Relaxed structures from a DFT study of interstitial N in GaN (P63mc)

They can include metastable forms, forms that only their symmetry keeps from distorting, and reference structures, such as a clean host or a free molecule. Many lattices were held, and may come from another functional. Learned potentials proposed many of the starting structures, and made any amorphous part.

A supercell with the defect (78 Ga and 79 N atoms, charge -1), relaxed in r2SCAN:
157
Lattice="11.1438 -2.7574 5.1846 -1.592 -8.2721 10.3692 6.3679 -5.5148 -10.3692" pbc="T T T"
N 7.999 -6.454 -8.423
Ga 6.434 -7.422 -7.776
Ga 5.015 -4.731 -7.815
N 12.727 -7.338 -5.86
N 4.831 -4.625 -5.873
N 6.382 -7.369 -5.823
N 9.556 -7.357 -5.833
Ga 6.377 -9.197 -5.179
Ga 9.561 -9.188 -5.181
Ga 4.781 -6.436 -5.192
Ga 7.963 -6.438 -5.186
Ga 11.145 -6.432 -5.187
N 3.18 -3.676 -3.34
N 16.008 -9.322 -3.242
N 6.365 -9.195 -3.226
N 9.541 -9.192 -3.225
N 12.721 -9.163 -3.215
N 4.76 -6.438 -3.239
N 7.912 -6.431 -3.237
N 11.024 -6.422 -3.246
N 6.362 -3.672 -3.241
Ga 4.772 -10.113 -2.589
Ga 7.954 -10.114 -2.586
Ga 11.138 -10.11 -2.584
Ga 14.338 -10.069 -2.595
Ga 6.339 -7.353 -2.591
Ga 9.48 -7.351 -2.587
Ga 4.74 -4.581 -2.642
Ga 7.945 -4.593 -2.602
Ga 12.519 -7.377 -2.474
N 13.946 -6.211 -2.535
N 4.774 -4.602 -0.668
N 7.952 -4.601 -0.65
N 3.193 -1.852 -0.67
N 6.398 -12.872 -0.639
N 4.769 -10.119 -0.635
N 7.953 -10.112 -0.633
N 11.126 -10.127 -0.632
N 14.319 -10.096 -0.64
N 3.183 -7.374 -0.627
N 6.351 -7.36 -0.638
N 9.512 -7.352 -0.632
N 11.146 -4.596 -0.639
N 12.606 -7.413 -0.525
Ga 14.298 -6.415 -0.305
Ga 4.794 -11.963 -0.002
Ga 7.975 -11.951 0.005
Ga 11.144 -11.957 0
Ga 14.332 -11.934 -0.01
Ga 6.356 -9.198 0.008
Ga 9.544 -9.189 0.006
Ga 12.715 -9.219 0.043
Ga 4.764 -6.434 -0.005
Ga 7.933 -6.435 0.005
Ga 3.189 -3.684 -0.02
Ga 6.36 -3.685 -0.018
Ga 9.546 -3.684 -0.021
Ga 1.611 -0.929 -0.014
Ga 11.09 -6.425 0.05
N 9.563 -14.707 1.933
N 4.938 -11.961 1.942
N 11.158 -11.946 1.947
N 14.338 -11.949 1.942
N 1.602 -6.442 1.948
N 3.201 -3.688 1.941
N 6.372 -3.681 1.936
N 9.55 -3.697 1.923
N 8.023 -11.945 1.953
N 3.168 -9.196 1.974
N 6.359 -9.194 1.96
N 9.548 -9.186 1.959
N 12.732 -9.213 1.985
N 4.78 -6.43 1.951
N 7.951 -6.433 1.958
N 11.122 -6.427 1.988
Ga 12.758 -7.341 2.541
Ga 6.464 -12.889 2.598
Ga 9.587 -12.876 2.593
Ga 12.746 -12.86 2.574
Ga 4.762 -10.141 2.592
Ga 7.959 -10.111 2.593
Ga 11.137 -10.11 2.604
Ga 14.326 -10.119 2.604
Ga 3.196 -7.351 2.597
Ga 6.364 -7.357 2.594
Ga 9.541 -7.351 2.607
Ga 1.619 -4.615 2.591
Ga 4.789 -4.594 2.596
Ga 7.96 -4.591 2.591
Ga 11.137 -4.593 2.609
Ga 3.211 -1.854 2.586
Ga 6.371 -1.842 2.567
N 14.421 -15.675 4.44
N 9.558 -12.867 4.546
N 12.725 -12.858 4.515
N 4.773 -10.107 4.548
N 7.958 -10.109 4.547
N 11.135 -10.103 4.55
N 12.748 -7.362 4.518
N 6.372 -7.346 4.548
N 1.604 -4.595 4.546
N 7.962 -4.58 4.546
N 6.393 -12.874 4.551
N 3.205 -7.325 4.55
N 9.546 -7.346 4.556
N 4.796 -4.576 4.551
N 11.161 -4.611 4.551
N 1.586 -9.964 4.659
Ga 12.811 -14.745 5.034
Ga 4.784 -11.953 5.176
Ga 14.31 -11.98 5.206
Ga 7.971 -11.948 5.192
Ga 11.147 -11.946 5.186
Ga 3.206 -9.156 5.223
Ga 6.366 -9.188 5.181
Ga 9.545 -9.184 5.187
Ga 12.738 -9.192 5.174
Ga 1.597 -6.432 5.186
Ga 4.79 -6.412 5.188
Ga 7.959 -6.416 5.19
Ga 11.162 -6.448 5.173
Ga 9.571 -3.679 5.185
Ga 6.387 -3.635 5.201
N 13.221 -14.985 6.788
N 7.946 -11.938 7.143
N 11.077 -11.853 7.125
N 6.364 -9.181 7.135
N 9.522 -9.152 7.135
N 11.178 -6.484 7.126
N 1.598 -6.434 7.138
N 4.778 -6.426 7.14
N 7.948 -6.406 7.14
N 3.199 -9.178 7.165
Ga 1.589 -10.137 7.72
Ga 9.546 -12.864 7.774
Ga 4.779 -10.111 7.776
Ga 7.952 -10.101 7.772
Ga 11.114 -10.048 7.772
Ga 0.008 -7.346 7.786
Ga 3.189 -7.347 7.784
Ga 6.37 -7.342 7.775
Ga 9.545 -7.321 7.766
Ga 12.657 -12.665 7.894
N 4.784 -10.115 9.727
N 7.962 -10.106 9.726
N 11.135 -10.075 9.725
N 3.192 -7.358 9.731
N 6.373 -7.35 9.728
N 9.553 -7.331 9.718
Ga 3.181 -9.201 10.348
Ga 11.111 -11.904 10.412
Ga 6.369 -9.189 10.362
Ga 9.551 -9.166 10.353
N 6.382 -9.194 12.313
N 9.574 -9.179 12.296
N 11.123 -11.935 12.351
Ga 7.996 -10.13 12.9
